Relaxed structures: amorphous In71Ga14Sn8Zn7 oxide

A learned potential made each cell by melting and quenching, and DFT then relaxed it at 0 K.

A cell of the glass, with its volume free (Ga6In28O60Sn3Zn3), relaxed in r2SCAN+rVV10:
100
Lattice="10.8609 0 0 0 10.8609 0 0 0 10.8609" pbc="T T T"
In 2.582 3.761 0.183
In 5.691 4.899 0.167
O 9.642 9.94 0.331
O 1.626 10.289 0.503
O 4.293 0.914 0.673
Ga 10.316 5.244 0.723
In 0.098 8.434 0.769
Zn 5.281 8.596 0.854
O 6.863 9.912 0.88
O 9.501 6.878 1.032
O 7.505 4.632 1.238
O 9.801 3.524 1.332
O 5.66 6.736 1.357
O 1.838 2.527 1.633
O 4.267 4.217 1.599
O 2.638 7.13 1.569
O 7.5 1.76 1.754
In 2.629 0.624 1.939
In 8.646 10.827 1.924
In 5.708 0.477 2.057
O 10.558 1.088 2.179
In 7.668 6.521 2.246
O 0.592 5.149 2.495
O 4.38 9.355 2.453
Sn 0.274 3.082 2.792
In 4.053 6.176 2.783
O 0.442 8.46 2.799
Zn 2.553 8.675 2.908
In 7.966 3.46 3.016
O 4.082 1.454 3.358
In 4.998 3.287 3.37
O 7.162 8.084 3.449
O 6.499 4.925 3.652
Sn 0.353 6.686 3.849
O 9.042 10.053 3.751
O 2.04 10.533 3.788
O 6.37 10.659 3.835
O 9.206 6.253 3.946
Ga 5.551 8.972 3.965
O 9.615 3.277 4.27
O 3.853 4.675 4.304
O 2.283 7.244 4.302
In 0.126 10.029 4.345
O 6.742 2.384 4.474
O 1.409 2.912 4.462
O 4.891 7.245 4.485
In 7.957 0.403 5.056
In 3.428 0.642 5.183
In 8.344 7.937 5.154
O 4.307 9.631 5.394
O 0.517 5.535 5.501
O 10.461 8.26 5.455
In 2.317 4.593 5.644
In 5.772 5.67 5.557
O 10.211 0.618 5.756
Ga 0.3 2.219 5.77
In 9.411 4.926 5.865
In 3.364 7.844 6.103
O 7.402 9.51 6.111
Ga 6.349 2.38 6.328
O 7.72 6.146 6.31
O 1.925 1.375 6.436
O 4.976 1.18 6.557
O 3.723 5.859 6.704
O 5.648 3.965 6.765
O 7.848 1.467 6.872
O 10.245 3.236 7.059
In 5.662 10.078 7.111
O 5.078 8.111 7.438
O 1.935 8.668 7.396
O 2.077 3.858 7.624
In 10.822 8.098 7.583
O 10.02 6.181 7.832
In 9.599 0.702 7.87
In 4.263 4.545 8.241
O 9.433 9.497 8.277
Sn 2.201 1.797 8.368
O 3.553 0.256 8.668
In 0.2 4.452 8.698
O 0.761 0.335 8.777
Zn 8.217 6.138 8.862
O 6.001 5.637 9.035
O 6.415 10.677 8.955
Ga 5.533 7.456 9.056
In 2.371 9.585 9.316
O 3.716 2.808 9.359
O 7.306 7.738 9.582
In 5.178 1.282 9.702
O 9.117 1.332 9.841
O 1.027 2.688 9.845
O 9.246 4.686 9.854
O 1.184 7.917 9.924
In 7.992 9.66 9.855
O 6.28 3.017 10.091
O 3.619 5.392 10.104
O 4.078 8.177 10.114
O 1.061 5.309 10.572
Ga 2.582 6.831 10.621
In 8.236 3.005 10.718
In 0.116 0.933 10.836

A cell of the glass, with its volume free (Ga5In29O60Sn3Zn3), relaxed in r2SCAN+rVV10:
100
Lattice="10.9942 0 0 0 10.9942 0 0 0 10.9942" pbc="T T T"
Sn 3.71 5.452 0.046
O 8.736 8.228 0.045
O 10.134 0.001 0.297
O 0.66 8.312 0.326
O 7.445 0.637 0.731
O 10.258 6.047 0.669
O 1.922 10.804 0.812
O 4.282 1.049 1.04
O 3.693 3.744 1.131
In 2.399 1.959 1.241
In 9.412 1.669 1.394
O 7.079 6.597 1.495
In 3.966 10.062 1.543
In 1.372 6.778 1.632
Zn 0.285 9.984 1.573
O 3.65 6.526 1.782
O 5.868 9.2 1.893
O 8.766 3.55 2.088
In 8.961 7.175 2.059
O 0.374 2.397 2.168
O 9.969 8.86 2.546
In 5.485 7.158 2.71
In 7.024 10.795 2.683
In 6.933 3.482 3.045
O 1.312 5.091 2.994
In 3.547 4.366 3.072
O 6.023 1.597 3.161
O 5.563 4.946 3.232
O 8.94 0.728 3.269
In 10.407 4.147 3.253
O 1.707 7.87 3.33
O 2.923 2.297 3.411
O 0.641 10.629 3.498
O 3.741 10.243 3.598
O 9.555 6.053 3.714
O 7.816 9.364 4.078
In 1.098 1.536 4.157
Sn 9.775 10.022 4.178
In 4.404 1.06 4.399
O 5.304 7.789 4.606
In 1.65 6.33 4.724
In 2.118 9.385 4.688
O 7.935 3.285 4.84
O 10.899 3.012 5.006
O 3.353 5.124 4.985
Zn 9.092 1.845 5.305
O 2.234 0.34 5.543
O 10.822 8.725 5.508
In 9.541 6.987 5.574
In 6.431 9.211 5.641
O 9.873 0.217 5.836
O 6.05 0.271 5.768
O 4.257 2.302 6.135
Zn 4.451 6.843 6.057
O 2.55 7.675 6.099
O 0.233 5.824 6.16
Ga 3.883 4.095 6.437
Ga 7.695 4.036 6.468
O 8.081 5.82 6.516
O 8.412 8.633 6.656
In 0.148 3.779 7.04
O 5.208 5.224 7.025
O 5.702 7.947 7.2
O 9.163 3.064 7.268
O 2.306 4.301 7.424
In 10.139 9.765 7.391
Sn 5.387 1.135 7.492
In 2.449 0.456 7.551
O 6.57 2.983 7.584
O 4.242 10.361 7.628
In 1.315 6.628 7.906
In 7.559 7.302 7.946
O 1.058 2.048 7.989
O 10.521 7.88 8.556
O 0.98 10.376 8.616
O 9.234 0.194 8.749
O 0.067 5.083 8.73
O 3.803 1.685 8.777
Ga 2.578 3.116 8.926
In 4.686 8.631 8.858
In 8.168 2.245 8.956
In 5.947 4.709 8.978
O 2.72 7.671 8.955
O 6.565 0.707 9.095
O 3.974 4.231 9.501
O 7.674 5.958 9.468
O 6.768 8.724 9.573
In 0.071 1.07 9.683
In 1.991 9.307 10.111
O 5.207 6.52 10.209
O 6.796 3.294 10.314
Ga 10.272 7.458 10.338
In 8.151 10.207 10.323
O 9.737 2.644 10.368
O 1.502 2.688 10.451
In 0.034 4.325 10.626
O 3.969 9.378 10.613
Ga 6.959 7.2 10.746
In 5.673 1.681 10.811
O 1.748 5.636 10.907

A cell of the glass, with its volume free (Ga6In28O60Sn3Zn3), relaxed in r2SCAN+rVV10:
100
Lattice="10.8283 0 0 0 10.8283 0 0 0 10.8283" pbc="T T T"
O 10.796 7.057 0.1
O 8.455 8.582 0.125
Ga 3.331 0.596 0.448
O 5.175 0.379 0.499
O 2.823 2.423 0.601
O 8.46 3.275 0.55
O 5.726 3.556 0.658
In 1.517 5.785 0.685
O 7.801 0.517 0.847
In 6.589 9.504 0.794
Zn 4.461 7.172 0.877
O 10.698 1.266 1.099
Sn 7.312 4.776 1.319
O 2.583 7.375 1.419
O 10.817 9.382 1.405
O 0.487 4.171 1.53
O 3.32 4.666 1.761
In 9.564 7.755 1.817
O 5.88 6.115 1.92
In 8.839 1.871 2.103
O 5.195 8.68 2.199
O 2.827 0.622 2.284
O 8.846 5.802 2.316
In 2.439 2.82 2.644
O 7.872 8.767 2.735
In 0.783 10.742 2.652
O 6.937 3.629 2.998
In 4.95 4.618 3.214
Sn 10.459 4.843 3.315
In 4.31 10.189 3.262
O 0.347 6.781 3.4
In 2.416 7.249 3.548
In 6.507 7.418 3.491
O 9.441 0.481 3.598
O 9.464 3.131 3.649
O 2.377 9.28 3.647
O 6.035 0.482 3.838
O 4.056 2.891 3.991
O 1.254 3.765 4.086
In 7.89 10.167 4.357
O 1.238 0.722 4.495
O 3.535 5.8 4.486
O 6.322 5.629 4.644
Ga 5.015 1.639 5.045
In 7.745 4.07 4.952
O 5.322 8.22 4.999
In 10.415 1.808 5.12
O 9.597 5.34 5.178
O 8.916 8.568 5.357
Ga 2.089 10.132 5.402
O 3.951 10.746 5.367
In 10.524 7.212 5.658
In 2.477 3.988 5.81
O 6.42 2.555 5.959
O 1.448 8.411 5.955
In 4.935 6.398 6.125
O 8.961 2.998 6.341
O 7.103 10.507 6.344
O 3.878 2.373 6.516
O 9.74 0.384 6.615
In 5.279 9.552 6.608
O 0.902 2.654 6.683
O 1.152 5.62 6.676
In 10.445 4.289 7.112
O 3.714 4.982 7.203
In 7.907 1.445 7.33
O 1.85 10.55 7.253
O 6.389 5.371 7.394
In 8.689 9.331 7.369
In 5.389 3.599 7.599
O 4.703 7.836 7.715
O 10.319 7.879 7.72
Ga 1.113 8.835 7.866
In 0.227 0.961 8.125
In 3.288 1.178 8.075
Zn 2.392 5.95 8.303
O 7.669 7.812 8.315
O 4.606 10.452 8.373
O 7.196 2.819 8.824
O 9.657 5.137 8.767
O 8.278 0.039 8.9
O 2.276 7.835 8.965
In 6.122 6.662 9.057
O 10.043 2.564 9.181
O 4.528 2.606 9.261
Ga 3.939 8.901 9.259
O 0.165 9.881 9.295
O 1.776 1.451 9.404
In 9.234 7.06 9.468
Ga 8.616 3.848 9.566
O 1.992 4.57 9.871
O 4.412 5.835 10.061
O 7.625 5.577 10.303
O 5.388 8.295 10.326
In 6.422 1.805 10.53
In 0.732 2.797 10.631
O 2.871 9.815 10.568
In 9.5 10.481 10.645
Sn 3.924 4.003 10.664
Zn 1.281 8.724 10.805

A cell of the glass, with its volume free (Ga5In29O61Sn4Zn2), relaxed in r2SCAN+rVV10:
101
Lattice="10.9453 0 0 0 10.9453 0 0 0 10.9453" pbc="T T T"
In 8.07 8.942 0.189
O 0.996 9.008 0.293
In 3.666 1.133 0.404
In 6.487 2.853 0.449
In 0.052 10.941 0.399
O 9.11 7.124 0.488
O 6.693 10.464 0.585
O 1.465 4.349 0.702
O 6.774 4.895 0.735
O 10.39 1.887 0.898
O 3.695 7.685 1.178
O 0.72 6.774 1.422
O 6.5 7.747 1.428
In 4.986 9.345 1.416
O 4.157 4.494 1.464
Zn 8.36 5.518 1.498
O 9.894 4.337 1.609
O 5.095 1.938 1.772
O 2.403 2.079 1.862
O 7.793 2.061 1.943
Sn 1.966 8.371 2.104
Ga 0.627 5.055 2.162
Zn 9.999 7.605 2.296
O 8.763 9.245 2.368
O 2.868 10.19 2.367
In 7.474 0.083 2.467
O 0.224 10.806 2.474
Sn 9.582 2.57 2.625
Ga 3.827 3.016 2.701
In 4.278 6.101 2.72
O 5.617 10.406 3.087
Ga 7.277 7.724 3.174
Sn 1.772 0.823 3.316
O 8.672 6.476 3.253
O 2.839 7.256 3.614
O 0.425 8.277 3.569
O 0.246 2.304 3.814
O 5.79 6.77 3.904
O 3.541 4.288 4.045
O 0.343 5.204 3.963
O 8.587 3.596 4.146
In 10.207 9.935 4.105
O 8.752 0.643 4.158
O 3.484 1.584 4.254
Ga 4.825 0.328 4.467
O 7.238 8.92 4.58
In 1.373 6.737 4.945
In 9.33 5.407 5.041
O 1.043 0.121 5.165
O 4.152 9.802 5.342
In 5.441 8.197 5.431
In 7.713 2.321 5.467
O 6.189 0.925 5.604
Ga 2.982 3.777 5.74
In 10.729 1.888 5.845
O 9.698 9.268 6.047
In 7.813 10.325 6.031
O 7.72 6.054 6.241
O 1.815 8.223 6.347
O 10.667 6.499 6.427
O 1.535 2.803 6.518
O 2.278 5.418 6.493
In 2.565 10.193 6.553
O 9.808 3.825 6.652
O 4.825 6.727 6.699
O 8.95 1.063 6.795
O 4.435 3.591 6.84
In 5.943 5.055 6.88
O 6.995 3.228 7.202
O 6.634 9.018 7.159
Sn 0.042 8.399 7.358
In 0.59 4.708 7.56
O 3.466 0.807 7.741
In 5.233 1.988 7.918
In 3.163 6.896 7.88
In 7.778 7.4 7.894
O 0.984 10.166 8.062
O 3.713 8.934 8.227
In 8.506 4.146 8.431
In 1.691 1.665 8.453
O 6.606 0.546 8.557
O 9.587 7.963 8.724
O 6.996 5.594 8.773
O 10.585 2.029 8.879
O 1.335 7.386 8.882
In 5.53 9.763 8.909
In 8.688 0.993 9.014
O 1.803 3.698 9.106
O 10.262 5.052 9.329
O 4.13 5.944 9.556
O 6.677 8.16 9.678
In 2.306 9.504 9.682
O 8.045 2.773 9.933
O 4.64 2.627 10.018
O 9.333 10.394 10.235
O 1.846 0.658 10.331
In 10.834 6.972 10.313
In 10.909 3.385 10.542
In 3.245 4.339 10.511
In 5.928 6.386 10.545
O 4.176 10.191 10.569

A cell of the glass, with its volume free (Ga6In28O60Sn3Zn3), relaxed in r2SCAN+rVV10:
100
Lattice="10.8173 0 0 0 10.8173 0 0 0 10.8173" pbc="T T T"
In 1.267 1.568 0.185
In 9.386 3.696 0.228
O 8.306 8.206 0.305
Ga 6.54 8.599 0.298
In 3.438 9.19 0.33
O 5.131 2.645 0.591
O 0.305 5.045 0.586
In 9.547 6.577 0.736
Ga 8.431 0.672 0.784
O 6.714 10.486 0.848
O 7.795 2.446 0.928
O 5.653 5.208 0.878
O 10.214 1.865 0.994
O 2.397 3.004 1.038
O 5.049 8.068 1.277
In 0.337 9.402 1.27
O 2.721 6.212 1.427
O 4.063 0.123 1.791
O 8.786 4.971 1.929
O 2.249 8.763 2.084
O 1.174 0.406 2.183
In 6.886 3.934 2.171
In 1.63 4.522 2.212
O 9.338 10.517 2.189
In 3.907 2.362 2.277
Sn 4.558 6.21 2.266
O 10.418 7.809 2.457
Ga 10.502 1.33 2.799
In 5.998 10.676 2.922
O 5.837 2.025 3.012
O 3.623 4.324 3.232
Sn 2.709 10.42 3.223
O 0.288 3.108 3.287
In 8.719 8.554 3.347
O 6.062 5.532 3.5
O 6.746 8.871 3.705
O 0.916 5.578 3.846
In 1.478 7.51 3.864
In 9.783 4.803 3.957
O 2.982 1.468 4.101
O 3.769 7.023 4.073
O 8.022 3.594 4.259
O 4.405 9.964 4.319
O 8.738 6.624 4.482
O 10.549 1 4.644
O 1.614 9.453 4.608
O 7.503 0.749 4.771
In 6.241 2.487 4.92
In 1.369 2.537 5.161
In 3.874 5.098 5.231
In 5.256 8.153 5.2
Zn 7.102 5.581 5.283
O 9.345 9.136 5.283
In 9.029 2.123 5.584
In 3.822 0.299 5.989
O 10.487 3.614 5.974
O 5.686 4.206 6.006
O 0.518 7.367 5.964
In 0.237 10.252 6
Ga 9.489 7.34 6.125
O 2.696 3.712 6.218
In 7.763 10.091 6.292
O 1.818 0.851 6.524
O 5.264 1.612 6.513
O 6.211 6.872 6.572
O 5.833 9.677 6.607
O 3.472 6.546 6.78
O 8.762 5.76 6.897
O 9.256 0.51 7.137
O 7.941 2.938 7.202
O 3.308 9.483 7.294
In 1.89 7.723 7.469
O 8.624 8.311 7.709
Sn 6.015 3.037 7.804
In 10.025 4.49 7.913
O 0.593 9.428 7.947
In 2.49 3.72 8.279
Zn 5.101 9.47 8.332
O 1.061 5.394 8.424
In 7.542 6.544 8.447
In 2.201 0.002 8.548
In 4.588 6.519 8.511
Ga 8.628 1.526 8.627
O 4.358 2.875 8.855
O 6.073 4.921 8.857
O 6.802 1.533 9.03
O 1.69 1.96 9.045
O 9.815 2.846 9.184
O 6.029 7.96 9.347
In 9.755 9.102 9.25
O 2.942 7.778 9.45
O 3.437 5.123 9.676
O 8.911 5.527 9.744
O 4.291 10.508 9.719
O 9.084 0.121 9.926
Ga 4.874 4.109 10.344
In 1.717 6.238 10.342
Zn 5.528 1.048 10.442
O 0.132 7.886 10.515
O 1.577 10.325 10.542

A cell of the glass, with its volume free (Ga6In28O60Sn3Zn3), relaxed in r2SCAN+rVV10:
100
Lattice="10.8532 0 0 0 10.8532 0 0 0 10.8532" pbc="T T T"
O 8.708 6.731 0.008
O 4.736 8.531 0.004
In 4.072 4.702 0.067
In 5.927 10.252 0.08
O 6.112 4.22 0.272
O 6.693 1.321 0.374
In 0.446 3.88 0.627
Ga 10.661 7.43 0.616
O 7.629 9.109 0.722
In 8.544 1.927 0.994
In 3.259 1.092 1.165
O 2.409 4.214 1.225
O 3.896 6.473 1.194
O 1.688 8.009 1.25
O 9.858 0.337 1.39
O 0.17 5.771 1.712
Zn 7.788 7.049 1.796
O 4.83 10.401 1.972
Zn 6.243 3.533 2.075
In 4.806 8.237 2.133
O 9.588 7.892 2.215
Ga 8.982 9.675 2.183
O 4.524 2.351 2.266
O 0.035 2.69 2.294
In 2.21 6.139 2.366
O 1.935 0.291 2.539
Ga 0.209 0.865 2.841
O 8.421 5.474 2.814
O 7.528 2.191 2.86
O 6.493 7.668 3.116
In 1.648 9.198 3.202
In 5.86 0.821 3.269
Ga 10.062 6.248 3.324
O 5.574 4.728 3.455
O 10.503 9.949 3.483
O 7.795 10.43 3.493
O 3.332 7.986 3.588
In 3.969 3.586 4.023
O 2.356 4.985 4.058
O 0.659 7.433 4.101
In 0.68 3.448 4.205
In 7.346 5.1 4.474
O 10.575 1.522 4.598
O 2.397 2.381 4.694
O 10.477 5.098 4.76
In 7.002 8.862 4.774
O 5.183 10.21 4.854
In 8.491 1.377 4.955
O 5.202 2.071 4.997
Zn 10.169 8.66 4.999
O 8.59 7.502 5.204
O 2.126 10.165 5.229
O 7.854 3.259 5.445
In 3.574 0.875 5.623
In 1.506 6.187 5.62
In 3.745 8.728 5.601
O 7.609 10.581 6.237
In 0.607 0.587 6.376
O 6.771 5.573 6.411
O 3.262 6.965 6.468
O 10.361 9.689 6.546
O 5.84 8.29 6.581
In 6.261 3.207 6.725
O 4.478 4.268 6.905
O 9.572 1.568 7.043
O 1.385 4.538 6.963
In 8.356 6.742 7.18
O 0.197 6.972 7.169
O 2.326 1.514 7.315
O 3.912 10.21 7.274
Sn 5.892 10.265 7.306
In 5.016 6.321 7.512
O 5.708 1.391 7.709
In 2.84 3.449 7.89
In 8.928 10.561 7.981
O 9.27 5.089 8.289
O 8.984 8.383 8.401
Sn 0.377 5.422 8.458
In 0.352 8.616 8.454
O 0.507 10.744 8.569
In 9.416 2.83 8.705
O 7.269 3.365 8.689
O 6.824 6.734 8.929
In 2.666 0.123 8.957
O 6.914 9.871 9.011
O 2.356 8.872 9.091
O 3.708 6.065 9.275
O 0.63 3.621 9.357
O 3.832 3.109 9.637
In 5.721 2.235 9.668
O 9.244 0.967 9.773
Ga 7.829 8.169 9.872
In 7.719 5.051 9.997
O 0.88 6.631 9.976
O 4.298 0.557 10.197
Sn 2.998 7.598 10.425
Ga 10.811 0.078 10.466
O 10.483 9.073 10.515
O 1.584 0.972 10.711
O 9.193 3.625 10.839
